Relaxed structures from a DFT study of a vacancy of Se beside a vacancy of Se in the same plane in free-standing monolayer 2H-MoSe2

They can include metastable forms and reference structures, such as a clean host or a free molecule. Learned potentials proposed many of the starting structures, and made any amorphous part.

A slab (Mo36Se70, charge +1, net moment 1 μB), relaxed in r2SCAN+rVV10:
106
Lattice="19.822 0 0 -9.911 17.1663 0 0 0 19" pbc="T T F"
Se 0.037 1.842 7.669
Se 1.724 4.765 7.672
Se 16.518 1.916 7.838
Se -1.611 4.746 7.84
Se -0.007 7.625 7.84
Se 3.256 1.935 7.865
Se 4.977 4.786 7.89
Se 3.343 7.643 7.86
Se 1.649 10.504 7.937
Se -8.264 16.184 7.889
Se 4.942 16.208 7.936
Se 8.267 16.171 7.859
Se 6.585 1.922 7.981
Se 9.906 1.92 8.005
Se 13.224 1.927 7.98
Se 8.273 4.772 7.996
Se 11.581 4.775 8.014
Se 14.89 4.79 7.953
Se -3.31 7.599 7.953
Se 6.633 7.629 7.968
Se 9.933 7.623 8.013
Se 13.233 7.619 8.02
Se -4.952 10.472 8.014
Se -1.664 10.473 7.981
Se 4.969 10.495 7.957
Se 8.276 10.48 7.989
Se 11.579 10.474 8.013
Se -6.603 13.337 7.996
Se -3.317 13.349 8.005
Se 6.61 13.337 7.957
Se 9.924 13.329 7.968
Se -0.017 13.358 7.983
Se 3.297 13.355 7.964
Se -4.98 16.225 7.982
Se -1.671 16.224 8
Se 1.638 16.224 7.982
Mo -1.467 2.775 9.384
Mo 1.444 2.976 9.356
Mo 0.167 5.606 9.387
Mo -0.024 0.048 9.45
Mo 16.563 0.03 9.527
Mo 3.249 5.72 9.451
Mo 1.648 8.53 9.529
Mo 6.567 0.023 9.642
Mo 13.233 0.007 9.617
Mo 3.218 0.063 9.569
Mo 4.86 2.903 9.569
Mo 14.949 2.879 9.59
Mo -3.233 5.681 9.564
Mo 6.586 5.724 9.621
Mo -1.626 8.503 9.591
Mo 4.95 8.569 9.597
Mo 0.003 11.425 9.618
Mo 3.305 11.432 9.61
Mo 6.612 11.441 9.629
Mo 1.651 14.306 9.631
Mo 4.967 14.31 9.609
Mo 8.268 14.316 9.596
Mo 11.55 14.323 9.62
Mo 9.902 0.009 9.652
Mo 8.234 2.872 9.653
Mo 11.579 2.865 9.658
Mo 9.918 5.72 9.67
Mo 13.256 5.708 9.669
Mo -4.923 8.554 9.669
Mo 8.264 8.578 9.652
Mo 11.579 8.574 9.679
Mo -6.602 11.439 9.67
Mo -3.299 11.428 9.658
Mo 9.917 11.442 9.652
Mo -4.978 14.322 9.653
Mo -1.664 14.309 9.653
Se 16.734 1.955 11.149
Se 3.011 2.076 11.132
Se -0.305 3.991 11.233
Se 4.817 4.791 11.202
Se 0.066 7.42 11.151
Se 3.247 7.548 11.189
Se 1.654 10.419 11.237
Se 5.02 16.247 11.236
Se -8.348 16.321 11.202
Se 8.302 16.302 11.186
Se 9.902 1.915 11.309
Se 13.292 1.918 11.269
Se 6.506 1.951 11.271
Se 14.988 4.743 11.269
Se 8.224 4.773 11.306
Se 11.587 4.759 11.322
Se -3.221 7.536 11.269
Se 6.579 7.624 11.283
Se 9.909 7.626 11.327
Se 13.246 7.611 11.331
Se -1.622 10.419 11.27
Se -4.936 10.474 11.323
Se 4.944 10.471 11.269
Se 8.253 10.494 11.304
Se 11.565 10.494 11.327
Se 0.004 13.333 11.287
Se 3.315 13.346 11.271
Se -6.629 13.38 11.306
Se -3.315 13.356 11.309
Se 6.618 13.371 11.269
Se 9.902 13.379 11.283
Se -1.681 16.23 11.302
Se 1.67 16.219 11.287
Se -5.045 16.279 11.27

A slab (Mo36Se70, charge +1, net moment 1 μB), relaxed in rev-vdW-DF2:
106
Lattice="19.8217 0 0 -9.9108 17.1661 0 0 0 19" pbc="T T F"
Se 0.035 1.846 7.655
Se 1.722 4.768 7.656
Se 3.255 1.935 7.847
Se 16.515 1.915 7.82
Se -1.613 4.746 7.807
Se -0.008 7.628 7.821
Se 3.344 7.641 7.845
Se 8.27 16.172 7.845
Se 4.976 4.789 7.875
Se 14.892 4.789 7.938
Se -3.308 7.597 7.938
Se 1.65 10.503 7.921
Se 4.97 10.494 7.941
Se 6.611 13.337 7.941
Se 3.298 13.354 7.948
Se -8.267 16.184 7.874
Se 4.943 16.207 7.92
Se 6.584 1.924 7.966
Se 9.905 1.921 7.989
Se 13.222 1.926 7.963
Se 8.274 4.773 7.981
Se 11.582 4.775 7.998
Se 6.633 7.629 7.953
Se 9.934 7.623 7.997
Se 13.235 7.618 8.003
Se -4.952 10.47 7.998
Se -1.664 10.475 7.963
Se 8.277 10.48 7.973
Se 11.58 10.474 7.997
Se -6.603 13.336 7.98
Se -3.318 13.349 7.989
Se 9.924 13.329 7.953
Se -0.017 13.358 7.966
Se -4.981 16.224 7.966
Se -1.672 16.224 7.984
Se 1.638 16.223 7.966
Mo -1.475 2.783 9.383
Mo 1.454 2.974 9.356
Mo 0.156 5.608 9.384
Mo 16.566 0.031 9.526
Mo -0.024 0.053 9.452
Mo 3.245 5.716 9.452
Mo 1.648 8.526 9.526
Mo 6.566 0.024 9.64
Mo 13.233 0.007 9.616
Mo 3.215 0.064 9.568
Mo 4.856 2.906 9.568
Mo 14.947 2.876 9.588
Mo -3.22 5.674 9.561
Mo 6.585 5.723 9.621
Mo -1.624 8.505 9.588
Mo 4.949 8.569 9.597
Mo 0.003 11.425 9.616
Mo 3.306 11.431 9.609
Mo 6.612 11.441 9.629
Mo -8.271 14.324 9.621
Mo 1.651 14.305 9.629
Mo 4.967 14.31 9.609
Mo 8.268 14.317 9.597
Mo 9.902 0.009 9.651
Mo 8.233 2.873 9.652
Mo 11.579 2.865 9.657
Mo 9.919 5.719 9.67
Mo 13.258 5.707 9.668
Mo -4.92 8.553 9.668
Mo 8.264 8.578 9.651
Mo 11.581 8.573 9.678
Mo -6.601 11.438 9.67
Mo -3.299 11.428 9.657
Mo 9.918 11.442 9.651
Mo -4.979 14.321 9.652
Mo -1.664 14.309 9.651
Se 3.01 2.077 11.149
Se 16.734 1.957 11.163
Se -0.333 4.007 11.242
Se 4.816 4.792 11.219
Se 0.065 7.418 11.163
Se 3.247 7.545 11.204
Se 1.654 10.415 11.25
Se 5.022 16.248 11.249
Se -8.349 16.322 11.219
Se 8.304 16.303 11.203
Se 9.902 1.915 11.323
Se 13.292 1.918 11.284
Se 6.503 1.953 11.284
Se 14.992 4.742 11.282
Se 8.224 4.774 11.321
Se 11.588 4.759 11.337
Se -3.218 7.533 11.282
Se 6.58 7.624 11.298
Se 9.91 7.626 11.342
Se 13.248 7.61 11.345
Se -1.622 10.418 11.284
Se -4.935 10.473 11.337
Se 4.944 10.47 11.284
Se 8.253 10.494 11.319
Se 11.565 10.493 11.342
Se 0.004 13.333 11.301
Se 3.315 13.345 11.285
Se -6.629 13.379 11.321
Se -3.315 13.356 11.323
Se 6.619 13.371 11.284
Se 9.902 13.378 11.298
Se -1.682 16.23 11.316
Se 1.67 16.218 11.301
Se -5.047 16.28 11.284

A slab (Mo36Se70), relaxed in rev-vdW-DF2:
106
Lattice="19.8217 0 0 -9.9108 17.1661 0 0 0 19" pbc="T T F"
Se -0.025 1.876 7.662
Se -1.691 4.762 7.661
Se 3.302 1.923 7.836
Se 16.563 1.933 7.81
Se 1.635 4.758 7.798
Se 0.013 7.62 7.835
Se 6.611 1.924 7.946
Se 13.239 1.926 7.944
Se 14.869 4.793 7.874
Se -3.331 7.622 7.851
Se 13.195 7.63 7.946
Se -4.966 10.49 7.932
Se -1.645 10.504 7.908
Se 1.668 10.485 7.946
Se -6.613 13.343 7.933
Se 9.901 13.335 7.949
Se -3.296 13.356 7.932
Se 0.021 13.361 7.949
Se -8.279 16.192 7.853
Se -4.941 16.211 7.908
Se -1.633 16.225 7.949
Se 4.984 16.225 7.945
Se 8.282 16.203 7.876
Se 9.922 1.923 7.973
Se 4.93 4.781 7.959
Se 8.246 4.777 7.991
Se 11.557 4.777 7.969
Se 3.302 7.601 7.959
Se 6.594 7.622 7.998
Se 9.894 7.626 7.992
Se 4.957 10.475 7.992
Se 8.247 10.478 7.994
Se 11.549 10.483 7.969
Se 6.613 13.343 7.971
Se 3.324 13.353 7.975
Se 1.677 16.226 7.964
Mo -1.536 2.928 9.336
Mo 1.51 2.806 9.397
Mo -0.118 5.627 9.396
Mo 3.264 0.021 9.521
Mo 0.016 0.105 9.457
Mo 16.601 0.067 9.548
Mo 14.966 2.9 9.547
Mo -3.205 5.684 9.455
Mo -1.653 8.538 9.52
Mo 6.599 0.008 9.603
Mo 9.927 0.009 9.633
Mo 13.26 0.026 9.62
Mo 4.908 2.858 9.588
Mo 8.251 2.861 9.644
Mo 11.596 2.872 9.635
Mo 3.209 5.667 9.598
Mo 13.248 5.723 9.609
Mo 1.625 8.543 9.588
Mo -4.943 8.565 9.587
Mo 11.564 8.579 9.645
Mo -6.606 11.445 9.62
Mo -3.301 11.435 9.594
Mo 0.003 11.433 9.603
Mo 3.3 11.437 9.645
Mo 9.909 11.448 9.647
Mo -8.269 14.325 9.59
Mo -4.962 14.312 9.594
Mo -1.647 14.308 9.612
Mo 1.668 14.314 9.633
Mo 4.982 14.329 9.637
Mo 8.277 14.334 9.612
Mo 6.572 5.711 9.66
Mo 9.912 5.719 9.66
Mo 4.928 8.558 9.66
Mo 8.247 8.576 9.672
Mo 6.606 11.447 9.662
Se 16.8 2.071 11.148
Se 3.125 1.925 11.165
Se 1.328 4.581 11.154
Se 15.023 4.78 11.211
Se -3.237 7.531 11.195
Se -0.075 7.466 11.165
Se -1.652 10.428 11.236
Se -5.009 16.243 11.237
Se -8.311 16.319 11.197
Se 8.347 16.343 11.214
Se 6.554 1.906 11.282
Se 9.931 1.914 11.305
Se 13.323 1.951 11.264
Se 4.861 4.735 11.289
Se 8.242 4.758 11.326
Se 11.61 4.771 11.308
Se 3.227 7.564 11.289
Se 6.578 7.612 11.339
Se 9.919 7.626 11.333
Se 13.251 7.62 11.29
Se 1.623 10.445 11.282
Se -4.935 10.469 11.272
Se 4.938 10.48 11.327
Se 8.26 10.498 11.334
Se 11.576 10.497 11.311
Se -3.31 13.348 11.268
Se 0 13.341 11.284
Se -6.615 13.379 11.273
Se 3.319 13.365 11.306
Se 6.633 13.391 11.31
Se 9.922 13.388 11.292
Se -1.661 16.218 11.284
Se 1.689 16.234 11.296
Se 5.047 16.285 11.265

A slab (Mo36Se70, charge -1, net moment 1 μB), relaxed in rev-vdW-DF2:
106
Lattice="19.8217 0 0 -9.9108 17.1661 0 0 0 19" pbc="T T F"
Se -0.017 1.851 7.65
Se -1.709 4.782 7.65
Se 3.314 1.912 7.829
Se 1.622 4.751 7.803
Se 0.009 7.635 7.829
Se -3.338 7.657 7.828
Se -8.252 16.169 7.828
Se 16.598 1.954 7.854
Se 14.852 4.791 7.872
Se 13.189 7.632 7.946
Se -4.966 10.5 7.926
Se -1.641 10.52 7.901
Se -6.604 13.337 7.926
Se 9.9 13.328 7.946
Se -3.286 13.362 7.928
Se -4.924 16.207 7.901
Se 8.271 16.188 7.872
Se 6.615 1.923 7.952
Se 9.927 1.925 7.984
Se 13.25 1.93 7.954
Se 4.915 4.776 7.972
Se 8.237 4.775 8.005
Se 11.55 4.775 7.978
Se 3.29 7.591 7.973
Se 6.583 7.615 8.013
Se 9.885 7.622 8.003
Se 1.669 10.489 7.952
Se 4.95 10.468 8.004
Se 8.24 10.472 8.003
Se 11.546 10.481 7.97
Se 6.607 13.337 7.978
Se 0.029 13.37 7.953
Se 3.327 13.356 7.984
Se -1.621 16.228 7.953
Se 1.686 16.232 7.975
Se 4.993 16.233 7.954
Mo -1.447 2.979 9.343
Mo 0.052 0.067 9.426
Mo 1.509 2.769 9.391
Mo -0.151 5.643 9.391
Mo -3.221 5.733 9.426
Mo 3.278 0.005 9.511
Mo -1.66 8.558 9.511
Mo 6.607 0.004 9.604
Mo 9.933 0.011 9.641
Mo 13.267 0.03 9.633
Mo 16.611 0.062 9.558
Mo 4.907 2.847 9.592
Mo 11.6 2.872 9.645
Mo 14.966 2.91 9.558
Mo 3.187 5.655 9.606
Mo 13.241 5.728 9.609
Mo 1.615 8.548 9.591
Mo -4.945 8.577 9.579
Mo 11.561 8.58 9.648
Mo -6.604 11.446 9.616
Mo -3.299 11.444 9.588
Mo 0.004 11.442 9.604
Mo 9.908 11.444 9.648
Mo -8.259 14.317 9.579
Mo -4.953 14.309 9.588
Mo -1.641 14.312 9.613
Mo 1.672 14.319 9.641
Mo 4.984 14.332 9.645
Mo 8.278 14.325 9.609
Mo 8.251 2.858 9.654
Mo 6.56 5.704 9.673
Mo 9.906 5.716 9.671
Mo 4.916 8.551 9.673
Mo 8.239 8.571 9.683
Mo 3.297 11.439 9.654
Mo 6.6 11.443 9.671
Se 16.842 2.094 11.131
Se 3.122 1.904 11.162
Se 1.268 4.546 11.151
Se 15.035 4.802 11.203
Se -3.238 7.55 11.192
Se -0.094 7.473 11.162
Se -1.654 10.438 11.232
Se -5.002 16.237 11.232
Se -8.295 16.309 11.192
Se 8.372 16.341 11.203
Se 6.552 1.899 11.287
Se 9.934 1.915 11.315
Se 13.333 1.957 11.275
Se 4.84 4.722 11.296
Se 8.235 4.754 11.336
Se 11.612 4.774 11.315
Se 3.206 7.553 11.296
Se 9.917 7.626 11.34
Se 13.255 7.626 11.286
Se 1.617 10.447 11.287
Se -4.933 10.474 11.266
Se 4.931 10.477 11.336
Se 8.259 10.498 11.339
Se 11.578 10.499 11.31
Se -3.306 13.35 11.265
Se 0.002 13.345 11.288
Se -6.61 13.379 11.266
Se 3.322 13.368 11.314
Se 6.636 13.391 11.315
Se 9.928 13.388 11.286
Se -1.656 16.218 11.288
Se 1.695 16.238 11.305
Se 5.058 16.29 11.275
Se 6.568 7.607 11.35

A slab (Mo36Se70, charge -2, net moment 2 μB), relaxed in rev-vdW-DF2:
106
Lattice="19.8217 0 0 -9.9108 17.1661 0 0 0 19" pbc="T T F"
Se -0.014 1.868 7.667
Se -1.692 4.776 7.667
Se 1.672 4.78 7.734
Se 3.313 1.906 7.825
Se 0.004 7.638 7.825
Se -3.331 7.658 7.824
Se -8.248 16.175 7.824
Se 6.619 1.916 7.94
Se 16.6 1.954 7.861
Se 4.938 4.775 7.947
Se 14.843 4.776 7.86
Se 3.3 7.611 7.947
Se 13.193 7.629 7.939
Se -4.962 10.501 7.923
Se -1.642 10.517 7.899
Se 1.665 10.496 7.94
Se -6.602 13.34 7.923
Se 9.9 13.333 7.939
Se -3.286 13.361 7.928
Se -4.928 16.207 7.899
Se 8.254 16.188 7.86
Se 9.926 1.918 7.979
Se 13.247 1.922 7.951
Se 8.246 4.771 7.993
Se 11.551 4.769 7.97
Se 6.59 7.62 7.995
Se 9.891 7.621 7.992
Se 4.951 10.478 7.992
Se 8.242 10.477 7.992
Se 11.55 10.483 7.964
Se 6.602 13.341 7.97
Se 0.024 13.369 7.951
Se 3.321 13.359 7.979
Se -1.624 16.224 7.952
Se 1.679 16.228 7.972
Se 4.984 16.233 7.951
Mo 0.019 0.046 9.415
Mo 1.515 2.879 9.355
Mo -1.456 2.974 9.373
Mo -0.053 5.594 9.355
Mo -3.254 5.715 9.415
Mo -1.667 8.561 9.51
Mo -6.634 17.164 9.51
Mo 6.607 0.003 9.6
Mo 9.929 0.007 9.639
Mo 13.256 0.024 9.631
Mo 16.599 0.058 9.558
Mo 4.916 2.851 9.572
Mo 8.251 2.854 9.645
Mo 11.595 2.867 9.639
Mo 14.956 2.902 9.557
Mo 3.21 5.668 9.574
Mo 13.241 5.72 9.6
Mo -4.943 8.576 9.571
Mo 1.624 8.554 9.572
Mo 11.563 8.579 9.638
Mo -6.602 11.447 9.611
Mo -3.296 11.445 9.587
Mo 0.002 11.442 9.6
Mo 3.294 11.441 9.645
Mo 9.908 11.446 9.638
Mo -8.259 14.319 9.571
Mo -4.951 14.311 9.587
Mo -1.643 14.31 9.614
Mo 1.667 14.317 9.639
Mo 4.977 14.331 9.639
Mo 8.27 14.329 9.6
Mo 6.57 5.708 9.655
Mo 9.91 5.714 9.661
Mo 4.924 8.558 9.654
Mo 8.242 8.573 9.669
Mo 6.6 11.447 9.661
Se 3.103 1.933 11.124
Se 16.825 2.085 11.148
Se -0.078 7.443 11.123
Se 1.327 4.581 11.18
Se 15.025 4.79 11.207
Se -3.244 7.537 11.181
Se -1.652 10.435 11.231
Se -5.004 16.24 11.231
Se -8.309 16.31 11.181
Se 8.358 16.339 11.207
Se 6.548 1.902 11.278
Se 9.93 1.913 11.309
Se 13.324 1.95 11.273
Se 4.849 4.727 11.273
Se 8.236 4.754 11.322
Se 11.611 4.771 11.307
Se 3.214 7.558 11.272
Se 6.571 7.608 11.333
Se 9.919 7.626 11.327
Se 13.256 7.622 11.274
Se 1.617 10.442 11.278
Se -4.933 10.472 11.261
Se 4.932 10.478 11.322
Se 8.26 10.499 11.327
Se 11.578 10.499 11.3
Se -3.308 13.349 11.267
Se 0 13.342 11.287
Se -6.612 13.38 11.261
Se 3.318 13.365 11.309
Se 6.634 13.392 11.307
Se 9.926 13.391 11.274
Se -1.66 16.217 11.287
Se 1.688 16.233 11.305
Se 5.047 16.286 11.273
